Relaxed surfaces of NiMnIn2O6 (P21/c)

Miller indices refer to the conventional cell with roughly a = 5.2 Å, b = 5.4 Å, c = 9.3 Å, beta = 123.8°. A slab's termination, or an adsorbate's site, needn't be the most stable one. Unless it was free, the lattice is the bulk crystal's, which may come from another functional.

A (111) slab (16 In, 8 Mn, 8 Ni and 48 O atoms, net moment 40 μB), relaxed in r2SCAN+U:
80
Lattice="7.4199 0 0 -0.3197 10.5833 0 0 0 24.4577" pbc="T T F"
O 3.046 3.951 7.26
O 7.181 7.319 7.315
O 0.238 1.877 7.352
O 3.36 8.816 7.479
O 5.353 10.363 7.631
In 5.444 8.21 8.043
O 5.513 4.734 8.108
In 1.498 8.152 8.189
In 1.982 2.518 8.337
In 5.985 2.708 8.308
Mn 3.659 5.223 8.272
Ni -0.055 5.577 8.296
Mn 3.655 10.487 8.257
Ni 0.048 0.208 8.365
O 1.942 6.046 8.459
O 2.068 0.023 8.623
O 4.093 1.768 8.723
O 0.483 3.832 9.321
O 4.402 6.848 9.28
O 6.862 9.083 9.426
O 6.817 1.363 9.89
O 3.455 4.438 9.901
O 3.972 9.836 9.931
O 7.189 6.403 10.178
O 1.76 8.173 10.319
O 1.932 2.064 10.625
In 1.735 5.601 10.645
Ni 3.843 2.74 10.829
In 5.312 5.572 10.767
Mn 0.151 2.811 10.897
Ni 3.691 8.074 10.897
In 2.027 10.56 10.875
O 5.773 3.468 10.979
Mn -0.017 8.148 10.968
In 5.631 10.523 11.202
O 5.595 8.181 11.57
O 0.214 9.902 11.782
O 4.281 1.123 11.905
O 3.332 6.346 11.852
O 0.821 4.246 11.994
O 2.983 9.375 12.464
O 7.262 1.914 12.553
O 0.472 7.275 12.606
O 3.589 3.719 12.675
O 5.628 5.44 12.888
In 5.593 3.098 13.256
Mn 3.821 5.473 13.489
O 5.451 10.153 13.479
Mn 3.972 0.227 13.561
Ni 0.281 0.297 13.628
In 1.777 3.061 13.582
Ni 0.113 5.547 13.561
In 5.911 8.049 13.691
O 2.191 0.974 13.832
In 2.069 8.02 13.813
O 2.043 5.448 14.139
O 4.034 7.218 14.279
O 7.251 3.785 14.526
O 4.726 1.675 14.567
O 0.349 9.183 14.557
O 4.362 4.538 15.032
O 3.321 9.789 15.137
O 6.822 6.773 15.178
O 0.03 1.27 15.735
O 2.055 3.015 15.835
O 1.862 7.575 15.998
In 5.558 0.33 16.15
In 2.141 0.519 16.121
Ni 4.076 2.83 16.092
Mn 0.148 3.134 16.201
Ni 3.859 8.044 16.162
Mn 0.145 8.398 16.186
In 2.306 5.469 16.268
O 5.711 8.887 16.349
In 5.779 5.411 16.414
O 5.87 3.258 16.827
O 0.444 4.805 16.978
O 3.885 1.161 17.106
O 4.043 6.302 17.143
O 0.757 9.67 17.197

A (11-3) slab (16 In, 8 Mn, 8 Ni and 48 O atoms, net moment 44 μB), relaxed in r2SCAN+U:
80
Lattice="7.4199 0 0 0.2819 10.6109 0 0 0 24.6867" pbc="T T F"
O 3.009 4.277 7.261
O 7.075 0.921 7.44
O 7.566 6.303 7.543
O 3.617 9.918 7.505
O 5.82 8.321 7.69
In 5.647 10.454 8.135
O 5.603 3.29 8.219
Mn 7.391 2.579 8.322
Ni 3.656 2.862 8.328
Ni 3.933 8.136 8.318
In 1.803 10.587 8.263
O 1.833 2.072 8.491
In 1.975 5.618 8.548
Mn 7.406 7.899 8.463
In 5.998 5.299 8.621
O 1.928 7.872 8.767
O 4.108 6.147 9.086
O 0.486 4.253 9.287
O 7.376 9.6 9.279
O 4.381 1.109 9.54
O 6.873 6.939 9.929
O 3.386 3.725 10.11
O 4.336 8.965 10.092
O 7.187 1.794 10.281
O 2.225 10.533 10.377
In 1.728 2.484 10.756
O 2.074 6.025 10.828
In 5.317 2.546 10.871
O 5.647 4.71 10.978
Mn 3.836 5.352 10.959
In 2.365 8.164 10.96
Mn 4 10.607 11.012
Ni 0.196 5.315 11.057
Ni 0.31 10.589 11.063
In 5.924 8.22 11.351
O 5.791 10.459 11.71
O 3.364 1.634 11.878
O 4.333 6.919 11.896
O 0.541 8.682 11.986
O 0.818 3.749 12.228
O 3.324 9.459 12.459
O 3.601 4.526 12.7
O 0.496 0.963 12.809
O 7.229 6.289 12.79
O 5.771 2.749 12.977
In 5.638 4.988 13.335
Ni 3.832 2.619 13.624
Ni 3.946 7.893 13.63
Mn 0.143 2.601 13.674
In 1.778 5.044 13.726
Mn 0.307 7.856 13.728
O 5.915 8.498 13.708
In 5.963 0.051 13.816
In 2.132 0.113 13.93
O 2.068 7.183 13.859
O 1.917 2.675 14.31
O 4.094 0.803 14.406
O 7.226 4.243 14.594
O 0.757 9.483 14.577
O 4.689 6.269 14.758
O 6.899 1.487 15.147
O 4.187 3.608 15.407
O 3.657 8.955 15.399
O 7.455 7.061 15.601
O 2.214 5.336 15.92
In 2.167 7.59 16.139
In 5.564 7.909 16.066
O 2.027 0.525 16.195
Mn 4.157 5.309 16.224
Mn 3.89 0.018 16.365
In 2.339 2.62 16.424
Ni 0.21 5.071 16.369
Ni 0.487 10.346 16.359
O 5.959 9.918 16.468
In 5.915 2.754 16.552
O 5.742 4.887 16.997
O 3.996 6.905 17.143
O 4.205 1.676 17.246
O 0.526 3.29 17.182
O 1.133 8.93 17.426

A (010) slab (8 In, 4 Mn, 4 Ni and 24 O atoms, net moment 20 μB), relaxed in r2SCAN+U:
40
Lattice="5.1392 0 0 -0.0273 7.5719 0 0 0 24.5756" pbc="T T F"
O 0.665 3.787 7.292
O 0.917 0.352 7.544
O 3.098 1.829 7.961
Ni 2.427 3.741 8.241
In 0.071 5.641 8.161
Mn 2.482 0.147 8.411
In -0.003 2.083 8.366
O 2.115 5.786 8.467
O 4.114 7.078 9.235
O 4.102 4.265 9.418
O 1.477 3.201 9.886
O 1.815 0.344 10.079
O 4.509 1.921 10.59
In 2.729 5.665 10.593
Ni 0.033 0.005 10.912
Mn -0.009 3.699 10.939
O 0.662 5.514 11.178
In 2.515 1.96 11.332
O 3.591 4.166 11.946
O 3.562 6.949 12.095
O 1.006 3.163 12.481
O 1.035 0.38 12.629
In 5.071 5.746 13.243
O 3.245 1.728 13.397
Mn 2.547 7.484 13.636
Ni 2.588 3.791 13.664
In 0.173 1.879 13.983
O 1.926 5.707 13.985
O 4.371 4.13 14.497
O 4.033 6.987 14.689
O 1.546 0.479 15.158
O 1.558 3.292 15.341
O 4.698 2 16.109
Mn 5.038 3.933 16.165
In 2.553 5.869 16.21
Ni 4.983 7.527 16.335
In 2.655 1.855 16.414
O 0.514 5.615 16.615
O 3.473 4.138 17.032
O 3.248 0.001 17.284

A (10-1) slab (8 In, 4 Mn, 4 Ni and 24 O atoms, net moment 20 μB), relaxed in r2SCAN+U:
40
Lattice="5.352 0 0 0 7.572 0 0 0 24.1347" pbc="T T F"
O 3.413 0.177 7.311
O 3.702 3.439 7.392
O 5.011 5.603 7.723
In 2.554 1.864 8.127
Ni 5.195 0.006 8.248
Mn 5.232 3.866 8.244
In 2.925 5.848 8.177
O 0.43 1.977 8.556
O 1.643 4.355 9.022
O 1.558 7.109 9.328
O 4.505 4.07 9.896
O 4.215 6.998 9.899
O 3.056 1.802 10.174
In 0.382 5.693 10.649
Mn 2.686 0.006 10.821
In 5.103 1.962 10.824
Ni 2.706 3.817 10.764
O 2.395 5.786 11.449
O 1.112 0.594 11.727
O 1.048 3.367 11.794
O 3.724 0.484 12.341
O 3.788 3.257 12.407
O 5.071 5.637 12.685
In 2.427 1.889 13.311
Mn 0.01 3.845 13.313
Ni 0.03 0.033 13.371
In 3.058 5.73 13.486
O 0.38 2.049 13.961
O 1.539 4.425 14.236
O 1.829 7.353 14.239
O 4.234 4.313 14.807
O 4.319 7.068 15.113
O 3.106 1.874 15.578
Ni 2.519 3.844 15.887
Mn 2.556 7.557 15.891
In 5.23 1.987 16.008
In 0.249 5.575 15.958
O 2.335 5.82 16.412
O 1.026 0.412 16.743
O 0.737 3.674 16.824
